Relaxed structures from a DFT study of Se on P's site at the intrinsic stacking fault on (111) in AlP (F-43m)

They can include metastable forms, forms that only their symmetry keeps from distorting, and reference structures, such as a clean host or a free molecule. Many lattices were held, and may come from another functional. Learned potentials proposed many of the starting structures, and made any amorphous part.

A periodic cell with the fault and a point defect at one site (96 Al, 95 P and 1 Se atoms, charge +1), relaxed in r2SCAN:
192
Lattice="11.6084 -6.7021 0 0 13.4042 0 0 0 25.2968" pbc="T T T"
Al 9.664 -3.345 0.004
Al 3.989 -0.068 0.041
Al 5.813 3.357 0.004
Al 1.935 3.49 0.041
Al 11.488 6.633 0.041
Al 1.935 10.043 0.004
P 5.803 -3.351 2.359
P 9.668 -3.347 2.364
P 0.002 0.001 2.378
P 3.868 0.001 2.378
P 7.739 0.002 2.359
P 1.935 3.349 2.378
P 5.809 3.354 2.364
P 9.675 3.351 2.359
P -0.001 6.702 2.36
P 3.87 6.702 2.359
P 7.739 6.704 2.36
P 1.935 10.047 2.364
Al 11.595 -4.46 3.163
Al 5.815 -1.123 3.164
Al 9.673 -1.113 3.158
Al 3.883 2.242 3.163
Al 7.743 2.233 3.158
Al 11.606 2.232 3.158
Al 1.935 5.598 3.164
Al 5.805 5.589 3.158
Al 9.663 5.579 3.164
Al 3.872 8.934 3.158
Al 7.735 8.936 3.158
Al 1.935 12.272 3.163
P 7.738 -4.467 5.521
P 1.935 -1.117 5.523
P 5.804 -1.116 5.524
P 9.673 -1.116 5.521
P 0 2.235 5.523
P 3.87 2.235 5.523
P 7.74 2.235 5.521
P 1.935 5.585 5.524
P 5.805 5.587 5.521
P 9.674 5.586 5.524
P 0 8.936 5.521
P 3.87 8.936 5.521
Al 9.672 -5.584 6.314
Al 7.74 -2.234 6.314
Al 11.607 -2.232 6.314
Al 1.935 1.118 6.313
Al 5.807 1.118 6.314
Al 9.674 1.118 6.315
Al 3.872 4.47 6.314
Al 7.738 4.468 6.314
Al 1.935 7.821 6.314
Al 5.804 7.82 6.315
Al 0 11.168 6.314
Al 3.87 11.168 6.314
P 9.674 -5.584 8.679
P 3.87 -2.233 8.679
P 7.739 -2.233 8.679
P 1.935 1.118 8.678
P 5.804 1.118 8.679
P 9.674 1.118 8.679
P 0 4.469 8.679
P 3.87 4.469 8.679
P 7.74 4.469 8.679
P 1.935 7.819 8.679
P 5.805 7.82 8.679
P 0 11.171 8.678
Al 5.804 -3.35 9.474
Al 9.674 -3.35 9.474
Al 0 0.001 9.473
Al 3.87 0.001 9.473
Al 7.739 0.001 9.474
Al 1.935 3.352 9.473
Al 5.805 3.352 9.473
Al 9.674 3.352 9.474
Al 0 6.703 9.474
Al 3.87 6.703 9.474
Al 7.739 6.703 9.474
Al 1.935 10.053 9.474
P 5.804 -3.35 11.848
P 9.674 -3.35 11.848
P 0 0.001 11.848
P 3.87 0.001 11.848
P 7.739 0.001 11.848
P 1.935 3.352 11.848
P 5.805 3.352 11.848
P 9.674 3.352 11.848
P 0 6.702 11.848
P 3.87 6.703 11.848
P 7.739 6.703 11.848
P 1.935 10.054 11.848
Al 9.674 -5.584 12.638
Al 3.87 -2.233 12.638
Al 7.739 -2.233 12.638
Al 1.935 1.118 12.638
Al 5.804 1.118 12.638
Al 9.674 1.118 12.638
Al 0 4.468 12.638
Al 3.87 4.468 12.638
Al 7.739 4.469 12.638
Al 1.935 7.82 12.638
Al 5.804 7.82 12.638
Al 0 11.171 12.638
P 9.674 -5.584 15.016
P 3.87 -2.233 15.017
P 7.739 -2.233 15.016
P 1.935 1.118 15.017
P 5.804 1.118 15.017
P 9.674 1.118 15.016
P 0 4.469 15.017
P 3.87 4.469 15.016
P 7.74 4.469 15.016
P 1.935 7.82 15.016
P 5.805 7.82 15.016
P 0 11.171 15.016
Al 5.805 -3.351 15.797
Al 9.674 -3.35 15.796
Al 0 0.001 15.797
Al 3.87 0.001 15.797
Al 7.74 0.001 15.797
Al 1.935 3.352 15.797
Al 5.805 3.352 15.796
Al 9.674 3.351 15.797
Al 0 6.703 15.797
Al 3.87 6.703 15.797
Al 7.739 6.703 15.797
Al 1.935 10.054 15.796
P 5.804 -3.351 18.171
P 9.671 -3.349 18.171
P 0 0 18.173
P 3.871 0 18.173
P 7.74 0.001 18.171
P 1.935 3.353 18.173
P 5.807 3.353 18.171
P 9.674 3.351 18.171
P 0 6.703 18.171
P 3.87 6.703 18.171
P 7.739 6.703 18.171
P 1.935 10.051 18.171
Al 11.605 -4.465 18.944
Al 3.873 2.237 18.944
Al 1.935 12.284 18.944
Al 7.738 -4.468 18.954
Al 5.807 -1.118 18.951
Al 9.674 -1.115 18.954
Al 7.74 2.234 18.954
Al 1.935 5.589 18.951
Al 5.804 5.587 18.954
Al 9.671 5.584 18.951
Al -0.001 8.936 18.954
Al 3.871 8.936 18.954
P 7.738 -4.468 21.33
P 11.594 -4.459 21.33
P 5.81 -1.12 21.328
P 9.674 -1.116 21.33
P 3.884 2.243 21.33
P 7.74 2.234 21.33
P 1.935 5.593 21.328
P 5.804 5.586 21.33
P 9.668 5.582 21.328
P -0.001 8.936 21.33
P 3.87 8.936 21.33
P 1.935 12.271 21.33
Al 1.935 1.117 21.977
Al 3.884 -2.238 22.111
Al 7.744 -2.237 22.119
Al 5.815 1.108 22.111
Al 9.674 1.117 22.116
Al 0.003 4.483 22.111
Al 3.866 4.483 22.111
Al 7.734 4.465 22.119
Al 11.594 4.464 22.111
Al 1.935 7.826 22.119
Al 5.804 7.82 22.116
Al 9.663 7.81 22.111
P 9.661 -5.575 24.487
P 7.739 -2.233 24.491
P 11.594 -2.227 24.487
Se 1.935 1.117 24.496
P 5.816 1.127 24.487
P 9.673 1.117 24.488
P 3.883 4.475 24.487
P 7.739 4.469 24.491
P 1.935 7.819 24.491
P 5.804 7.82 24.489
P 0.001 11.155 24.487
P 3.867 11.155 24.487
Al 7.75 -0.004 25.291
Al 11.606 0.013 25.291
Al 9.664 3.343 25.291
Al 3.872 6.715 25.291
Al 7.727 6.698 25.291
Al 5.814 10.046 25.291
